Relaxed structures: amorphous Si78B22 oxynitride with 54% N

A learned potential made each cell by melting and quenching, and DFT then relaxed it at 0 K.

A cell of the glass, with its volume free (B9N33O28Si32), relaxed in r2SCAN+rVV10:
102
Lattice="10.9293 0 0 0 10.9293 0 0 0 10.9293" pbc="T T T"
Si 8.596 9.735 0.122
O 8.906 2.217 0.234
O 10.023 10.492 0.238
N 9.512 4.735 0.257
N 7.28 6.808 0.312
N 7.329 10.857 0.256
B 2.167 5.915 0.665
O 1.393 7.046 0.713
Si 1.276 2.45 0.768
O 2.899 2.695 0.844
Si 5.803 0.242 0.967
Si 7.879 1.363 1.024
N 6.219 1.884 1.199
Si 6.318 3.592 1.178
O 1.383 9.569 1.222
O 0.922 1.051 1.507
O 4.893 4.215 1.468
O 8.5 8.859 1.466
Si 0.165 10.595 1.473
N 4.837 10.123 1.676
Si 7.758 7.468 1.83
Si 1.767 8.155 1.837
Si 3.389 3.797 1.92
Si 9.17 4.827 1.936
N 2.761 5.421 1.883
O 0.831 3.484 1.98
N 7.544 4.196 2.275
N 3.401 7.805 2.3
N 9.007 6.489 2.436
O 8.469 1.165 2.498
Si 4.821 8.74 2.578
B 3.332 6.392 2.781
N 6.382 7.913 2.818
O 10.288 10.339 2.89
O 0.798 7.969 3.124
B 0.241 3.446 3.208
N 10.145 4.452 3.313
Si 8.949 0.066 3.562
N 3.331 3.254 3.557
B 7.101 4.615 3.642
O 5.823 4.32 3.959
Si 9.521 5.903 4
O 7.655 10.088 3.976
O 2.804 0.408 4.145
N 3.781 6.11 4.145
N 0.627 2.451 4.205
Si 6.781 8.755 4.281
Si 2.358 2.052 4.379
Si 4.28 4.394 4.522
N 4.834 9.012 4.459
N 7.933 5.42 4.569
Si 0.699 8.217 4.723
O 9.303 0.882 4.887
N 10.426 6.909 5.05
Si 3.781 7.555 5.113
N 2.389 8.593 5.079
Si 3.351 10.088 5.066
Si 10.411 1.918 5.416
B 7.317 6.372 5.448
N 7.768 7.844 5.35
N 10.625 9.292 5.697
Si 9.44 8.014 5.947
O 2.566 2.193 5.954
O 9.536 3.132 6.109
N 4.238 4.009 6.093
N 6.358 6.004 6.39
O 3.686 10.584 6.556
N 0.301 1.107 6.696
O 4.169 7.411 6.71
Si 5.564 4.434 6.857
Si 0.107 10.362 7.043
Si 1.625 2.155 7.26
Si 10.036 3.675 7.548
N 0.851 3.653 7.556
Si 5.38 6.728 7.584
N 9.308 7.701 7.633
O 6.736 3.531 7.659
B 0.755 5.077 7.825
N 10.21 5.373 7.775
O 1.491 9.91 7.776
Si 2.922 10.711 8.039
O 1.724 5.992 8.137
B 9.217 6.325 8.105
O 9.783 10.072 8.082
O 2.512 1.338 8.341
N 5.123 5.26 8.414
B 9.195 8.895 8.45
O 9.226 3.159 8.844
N 5.803 7.894 8.817
Si 6.517 4.489 8.965
N 7.973 5.987 8.965
Si 4.255 8.552 9.178
N 3.904 10.1 9.23
B 2.449 6.206 9.267
O 3.226 7.355 9.368
Si 7.262 7.522 9.663
N 8.419 8.777 9.656
N 0.543 2.748 10.286
Si 9.922 3.179 10.346
O 2.381 5.376 10.352
N 6.861 4.14 10.543
Si 8.057 5.385 10.635

A cell of the glass, with its volume free (B9N33O28Si32), relaxed in r2SCAN+rVV10:
102
Lattice="10.6832 0 0 0 10.6832 0 0 0 10.6832" pbc="T T T"
N 4.667 9.172 0.035
N 3.108 0.629 0.329
Si 10.084 0.691 0.262
N 4.108 3.254 0.344
O 5.931 1.206 0.357
Si 1.064 7.79 0.388
N 8.647 1.48 0.613
Si 8.045 4.525 0.566
N 6.685 5.638 0.556
Si 8.03 8.743 0.636
N 1.791 9.269 0.983
O 2.477 5.069 1.136
N 6.971 9.729 1.435
Si 1.897 0.196 1.605
O 0.328 0.734 1.598
N 0.377 6.834 1.625
N 8.706 7.677 1.631
Si 5.358 9.123 1.645
Si 3.56 4.019 1.721
B 8.295 2.232 1.888
N 8.633 3.666 2.033
Si 5.889 6.043 2.032
Si 1.437 5.673 2.219
B 9.695 6.923 2.211
N 4.947 7.51 2.214
O 2.686 3.028 2.647
N 4.782 4.791 2.611
O 0.562 4.387 2.658
Si 6.881 0.006 2.812
O 7.485 1.556 2.766
N 5.186 10.311 2.916
N 2.553 0.483 3.149
Si 9.737 4.4 3.219
O 2.393 6.354 3.329
N 6.716 5.896 3.546
N 9.39 6.047 3.451
Si 3.753 7.223 3.508
Si 3.776 10.202 3.827
Si 2.784 2.021 3.883
O 3.25 8.692 3.876
O 7.756 9.96 3.93
Si 5.309 5.171 4.226
O 4.333 2.243 4.384
Si 8.026 6.346 4.486
O 9.93 3.634 4.683
O 4.433 6.44 4.781
N 1.751 2.213 5.205
Si 8.562 9.432 5.183
O 3.963 0.046 5.343
N 10.267 9.825 5.331
B 5.113 2.713 5.395
O 5.392 4.055 5.379
N 8.314 7.758 5.441
Si 0.298 2.993 5.733
O 7.718 5.363 5.819
B 0.531 8.898 5.93
N 1.863 9.156 6.335
O 5.592 1.946 6.424
O 0.107 7.651 6.428
O 8.187 10.537 6.387
O 10.091 1.834 6.508
Si 9.763 0.246 6.604
Si 3.098 10.332 6.611
B 2.061 2.269 6.672
Si 9.269 7.26 6.824
N 1.448 3.597 7.043
N 2.313 1.041 7.439
O 3.997 9.196 7.442
Si 7.734 5.143 7.456
O 7.011 3.723 7.708
N 9.389 5.721 7.655
Si 2.555 8.33 7.688
Si 6.09 2.382 7.922
N 2.573 6.663 7.941
N 10.451 10.243 8.02
Si 1.965 4.898 8.076
N 8.583 8.216 8.123
Si 1.254 0.234 8.607
O 7.155 1.369 8.712
N 7.045 6.197 8.656
B 7.524 7.555 8.849
N 4.694 2.391 8.95
N 3.393 4.655 9.02
Si 9.823 8.979 8.992
N 2.128 9.476 9.039
O 0.785 5.065 9.184
Si 10.128 5.948 9.256
Si 3.409 6.329 9.463
B 4.049 3.546 9.611
N 10.618 7.621 9.697
O 0.511 1.113 9.808
N 4.982 6.836 9.817
B 6.241 6.083 9.904
N 6.971 8.273 9.997
B 5.487 8.154 10.094
Si 7.272 1.76 10.293
O 7.311 3.379 10.361
O 9.242 5.216 10.411
O 9.362 9.83 10.442
O 2.491 7.165 10.531
Si 3.043 9.642 10.49
Si 4.435 1.653 10.578

A cell of the glass, with its volume free (B9N33O28Si32), relaxed in r2SCAN+rVV10:
102
Lattice="10.8369 0 0 0 10.8369 0 0 0 10.8369" pbc="T T T"
N 4.957 7.19 0.023
O 2.45 1.871 0.246
N 9.086 1.727 0.593
N 2.781 9.763 0.596
Si 9.39 10.8 0.584
N 5.668 2.04 0.674
Si 4.24 8.69 0.673
N 5.622 9.748 0.779
B 6.27 6.961 0.9
N 7.285 7.848 1.025
B 7.038 9.192 0.987
O 8.015 10.201 1.189
O 10.83 10.265 1.296
N 3.502 3.703 1.541
O 1.175 7.766 1.49
Si 1.363 9.422 1.584
N 6.021 5.852 1.915
Si 4.76 2.63 1.976
B 2.125 6.913 1.952
Si 8.809 2.439 2.133
O 8.126 3.939 2.145
N 3.524 7.686 2.268
O 1.884 5.662 2.405
N 3.958 1.346 2.756
Si 6.818 4.646 2.847
O 10.275 2.47 2.857
Si 2.989 4.51 2.894
Si 4.898 6.619 2.942
O 7.897 1.467 3.112
N 5.693 3.373 3.238
N 1.931 9.543 3.277
O 5.069 10.016 3.262
B 2.965 8.566 3.411
B 4.272 0.214 3.479
B 3.322 1.868 3.914
N 4.011 5.519 3.877
N 5.963 7.586 3.91
N 2.73 3.128 4.035
Si 10.55 2.202 4.422
Si 5.143 8.905 4.47
N 6.924 5.04 4.613
O 3.57 8.457 4.632
Si 7.883 1.351 4.734
N 3.531 0.483 4.81
N 0.363 0.61 4.755
Si 1.838 10.532 4.751
O 0.376 3.535 5.026
Si 5.935 3.569 4.978
Si 6.551 6.628 5.228
O 9.163 2.197 5.265
N 8.331 10.631 5.31
O 6.58 2.087 5.388
Si 1.922 3.595 5.434
Si 3.985 5.459 5.604
N 5.642 9.845 5.785
N 2.304 5.166 5.901
N 7.735 7.776 5.909
N 10.366 8.901 5.926
Si 10.025 10.617 5.861
B 4.614 0.073 5.984
Si 9.431 7.479 6.025
O 5.125 6.564 6.108
N 4.732 3.977 6.179
Si 7.333 9.525 6.198
O 1.939 9.798 6.2
N 10.26 6.142 6.31
O 2.149 2.487 6.586
Si 0.995 5.853 6.869
Si 0.989 8.66 6.877
O 1.796 7.297 6.959
O 4.543 0.723 7.115
N 10.435 0.376 7.419
O 7.801 9.836 7.704
Si 1.786 3.123 8.038
Si 4.563 3.83 7.975
B 10.152 1.674 8.095
N 0.992 4.756 8.162
O 5.638 2.65 8.289
O 0.502 8.845 8.406
Si 5.227 1.096 8.549
O 4.813 5.359 8.539
N 8.785 1.775 8.553
N 0.338 2.468 8.655
Si 8.157 0.161 8.821
Si 0.06 10.328 8.849
N 3.201 3.219 8.933
N 6.609 0.462 9.418
O 1.393 0.092 9.504
Si 0.149 4.032 9.469
N 4.216 0.444 9.738
N 9.464 10.33 9.791
O 9.459 4.134 9.89
Si 8.674 2.696 10.007
O 7.246 3.339 10.158
Si 4.51 5.671 10.151
Si 2.679 0.422 10.425
O 2.992 5.324 10.512
B 6.073 3.239 10.745
O 5.336 4.373 10.739
Si 5.604 0.414 10.812
Si 2.666 3.605 10.78
O 1.039 3.931 10.805

A cell of the glass, with its volume free (B9N33O28Si32), relaxed in r2SCAN+rVV10:
102
Lattice="10.768 0 0 0 10.768 0 0 0 10.768" pbc="T T T"
N 6.336 3.696 0.313
O 9.05 10.05 0.295
O 7.265 8.23 0.412
O 9.992 7.702 0.597
O 3.223 8.04 0.56
Si 6.781 2.097 0.807
Si 3.814 6.579 0.843
Si 8.715 8.647 0.992
N 8.441 1.795 1.051
Si 9.828 2.724 1.086
Si 2.597 4.487 1.095
N 5.33 6.134 1.145
O 0.345 1.693 1.216
O 1.074 4.274 1.449
Si 4.015 1.736 1.468
N 3.804 3.437 1.537
Si 5.43 4.521 1.562
N 5.663 1.535 2.023
O 2.846 5.962 2.228
N 2.84 0.681 2.322
O 9.654 3.694 2.406
Si 1.158 1.148 2.511
N 8.786 8.711 2.733
Si 0.37 4.04 2.921
O 0.335 10.508 2.87
N 5.928 4.336 3.158
B 5.866 1.298 3.417
N 1.194 2.601 3.51
N 0.611 5.552 3.742
Si 7.897 7.68 3.73
Si 10.127 9.481 3.66
Si 2.302 5.915 3.805
O 4.478 9.365 3.821
Si 3.497 10.699 3.764
O 7.061 1.189 4.07
O 6.437 7.932 4.238
N 4.657 1.107 4.251
O 2.914 4.541 4.426
B 5.567 4.573 4.367
N 8.681 6.455 4.46
N 0.196 8.205 4.5
Si 10.387 6.545 4.75
O 2.616 7.273 4.657
O 9.338 10.357 4.749
Si 2.097 3.178 4.886
N 2.281 10.207 4.929
Si 5.458 8.957 5.072
Si 1.724 8.572 5.247
B 4.468 1.828 5.475
O 5.218 4.749 5.623
Si 6.85 1.008 5.709
N 3.01 2.028 5.759
N 0.852 3.562 5.924
N 6.34 10.12 6.018
Si 8.38 5.674 6.09
Si 9.554 0.225 6.228
Si 1.973 0.689 6.157
N 5.679 2.196 6.2
N 7.725 4.204 6.247
N 0.265 1.108 6.305
N 10.148 5.876 6.347
O 8.282 1.201 6.459
B 0.134 2.529 6.635
N 4.794 8.317 6.556
Si 6.18 3.814 6.687
O 7.552 6.861 6.905
O 1.562 8.46 6.87
Si 0.291 4.631 7.109
O 9.332 9.685 7.171
B 4.11 7.347 7.268
Si 5.754 9.466 7.55
N 2.368 0.065 7.66
N 10.24 3.224 7.707
N 3.5 6.658 8.148
O 5.673 4.147 8.233
O 1.472 4.947 8.152
B 9.764 8.98 8.231
Si 1.648 9.382 8.275
N 4.919 10.764 8.329
B 3.513 10.44 8.405
Si 7.637 7.172 8.498
N 9.211 7.747 8.783
N 6.56 8.518 8.808
O 7.892 3.31 9.032
N 0.169 9.287 9.043
Si 9.404 2.811 9.072
Si 2.307 5.965 9.082
O 9.362 1.177 9.286
N 3.027 9.383 9.31
O 7.281 5.871 9.42
Si 6.725 4.322 9.487
O 1.086 6.902 9.642
Si 10.561 7.786 9.837
Si 5.264 0.228 10.008
N 6.772 0.87 10.305
B 6.311 8.68 10.262
O 10.043 3.481 10.428
B 3.776 8.928 10.434
Si 8.445 0.658 10.525
N 2.978 5.434 10.551
O 4.12 1.203 10.673
N 5.13 9.413 10.696

A cell of the glass, with its volume free (B9N33O28Si32), relaxed in r2SCAN+rVV10:
102
Lattice="10.8139 0 0 0 10.8139 0 0 0 10.8139" pbc="T T T"
Si 3.212 5.785 0.214
O 6.449 6.411 0.191
Si 10.721 10.57 0.441
N 6.721 0.545 0.463
B 3.623 8.543 0.692
Si 7.517 9.884 0.865
N 4.59 4.94 1.012
B 6.051 5.372 0.997
N 2.814 2.402 1.091
N 9.305 9.739 1.163
Si 9.626 7.944 1.291
O 1.237 0.154 1.353
Si 5.457 1.446 1.372
N 2.116 5.192 1.468
O 0.336 7.377 1.519
Si 3.271 3.96 1.815
N 7.13 4.786 1.874
Si 2.548 0.933 2.05
N 3.983 8.431 1.991
N 4.273 0.455 2.177
Si 0.824 5.963 2.237
N 6.647 9.399 2.245
O 10.163 5.135 2.331
O 5.948 2.634 2.382
N 8.514 7.243 2.379
Si 8.579 5.523 2.646
Si 4.899 9.654 2.553
B 6.325 3.914 2.736
Si 7.467 8.288 3.251
O 3.314 3.665 3.421
O 1.967 1.09 3.616
N 1.367 6.392 3.824
O 5.842 4.513 3.876
O 0.277 8.642 3.898
O 8.423 9.194 4.198
O 4.966 9.579 4.181
B 0.402 7.319 4.343
N 8.323 5.202 4.36
O 4.126 6.998 4.397
N 6.563 7.352 4.353
Si 6.686 5.669 4.712
B 1.426 1.499 4.756
Si 2.67 6.558 4.909
Si 5.142 8.152 4.884
Si 9.787 8.721 4.883
Si 3.365 3.736 5.025
N 10.139 7.027 5.271
O 2.036 2.702 5.447
O 10.648 4.149 5.411
N 0.287 1.322 5.628
Si 9.572 5.407 5.558
N 4.773 3.017 5.745
N 3.048 5.158 5.82
O 2.307 7.917 5.815
B 5.15 1.722 5.886
N 9.936 9.833 6.086
N 5.579 0.573 6.188
Si 0.477 2.942 6.292
N 6.214 5.485 6.338
B 10.299 0.364 6.366
N 4.932 8.699 6.542
Si 5.404 4.085 7.001
Si 3.357 8.274 7.028
Si 5.766 10.069 7.13
N 8.997 5.142 7.191
O 7.317 9.725 7.4
Si 8.927 9.851 7.47
O 1.266 5.087 7.561
Si 7.361 5.454 7.639
N 9.608 0.585 7.681
Si 2.94 5.257 7.717
N 0.052 2.882 7.913
O 4.109 4.144 7.942
N 3.389 6.878 7.955
N 6.697 3.903 8.118
N 2.733 9.268 8.318
Si 9.733 4.124 8.392
O 9.397 8.638 8.375
O 6.853 1.537 8.641
O 7.29 6.717 8.647
B 7.407 2.811 8.664
O 5.089 10.587 8.771
Si 9.934 1.714 8.869
N 8.731 2.944 9.12
N 0.861 7.19 9.123
Si 0.998 5.502 9.159
Si 2.494 7.702 9.172
Si 3.41 10.404 9.348
Si 10.362 8.112 9.544
O 2.798 1.1 9.629
O 10.397 4.909 9.643
N 2.536 5.072 9.63
Si 5.945 0.925 9.79
Si 7.518 7.309 10.158
O 0.351 9.393 10.219
O 10.328 1.056 10.315
O 7.115 8.89 10.39
B 3.414 1.908 10.622
N 4.844 1.941 10.605
N 9.206 7.324 10.558
N 3.211 7.445 10.677
O 3.622 9.802 10.795

A cell of the glass, with its volume free (B9N33O28Si32), relaxed in r2SCAN+rVV10:
102
Lattice="10.7347 0 0 0 10.7347 0 0 0 10.7347" pbc="T T T"
O 9.573 7.758 0.237
N 4.415 7.259 0.418
O 2.067 6.233 0.993
O 4.643 2.276 1.05
O 0.038 3.614 1.091
N 6.092 4.484 1.07
N 3.298 10.546 1.077
Si 4.818 0.665 1.225
N 8.862 5.473 1.567
Si 9.624 7.057 1.731
B 1.696 7.16 1.948
O 0.56 10.009 1.88
Si 7.235 5.344 2.038
Si 5.082 3.476 2.05
Si 4.249 7.651 2.085
Si 9.731 4.103 2.219
N 2.61 8.245 2.266
Si 2.165 9.888 2.258
N 5.613 8.584 2.394
O 8.535 3.069 2.538
N 0.433 6.83 2.527
N 5.731 0.59 2.681
N 3.565 3.925 2.776
N 8.795 7.964 2.936
O 3.97 6.377 3.028
N 6.698 6.258 3.245
Si 7.061 7.889 3.223
N 10.149 1.442 3.339
B 6.508 1.639 3.337
B 8.865 1.873 3.297
Si 0.211 0.036 3.375
N 6.002 3.001 3.471
Si 5.629 9.864 3.533
B 3.327 2.841 3.586
O 10.422 4.53 3.634
N 1.934 0.025 3.686
O 7.71 1.299 3.877
Si 3.605 5.18 3.989
Si 0.595 5.831 3.987
O 6.892 9.164 4.321
Si 9.721 8.178 4.412
O 10.424 9.602 4.413
N 3.511 2.053 4.568
N 4.331 10.019 4.629
Si 3.062 0.475 4.839
N 2.043 5.118 4.766
O 10.694 6.936 4.977
Si 6.017 3.688 5.066
N 4.916 4.991 5.124
O 4.626 7.653 5.226
O 7.532 4.244 5.41
B 4.487 8.958 5.581
O 8.715 8.094 5.68
Si 5.189 6.395 6.102
O 1.17 2.585 6.161
Si 1.781 4.098 6.237
N 2.434 0.451 6.468
O 5.82 2.716 6.451
B 8.312 4.264 6.502
B 1.274 1.318 6.728
Si 8.302 7.045 6.786
N 6.618 6.845 6.87
O 4.456 9.313 6.898
N 8.965 5.444 6.966
O 0.775 5.003 7.113
O 3.066 4.012 7.234
O 8.345 2.969 7.293
O 4.307 6.226 7.429
O 0.234 0.856 7.519
O 2.022 8.726 7.473
Si 3.089 9.98 7.478
Si 6.545 2.339 7.835
Si 10.323 5.533 8.05
O 6.244 0.784 8.26
Si 3.54 5.122 8.321
N 8.329 7.784 8.366
N 0.02 7.141 8.545
Si 6.701 7.422 8.505
Si 1.631 7.658 8.623
Si 8.715 3.199 8.972
N 3.728 10.483 9.001
Si 10.552 0.541 9.072
N 2.516 6.235 9.088
N 6.962 3.405 9.196
Si 5.435 10.342 9.246
N 9.853 4.445 9.299
N 5.812 8.629 9.333
O 9.924 9.789 9.253
O 4.505 4.363 9.409
Si 9.628 8.169 9.377
N 9.717 1.971 9.662
N 1.697 3.119 9.771
N 6.309 6.324 9.77
N 1.362 0.52 9.907
B 1.774 1.83 9.882
Si 5.986 4.641 10.051
N 2.05 8.489 10.105
Si 0.093 3.338 10.24
B 5.483 7.471 10.234
Si 2.619 10.105 10.268
Si 2.861 7.007 10.558
O 5.746 0.172 10.727
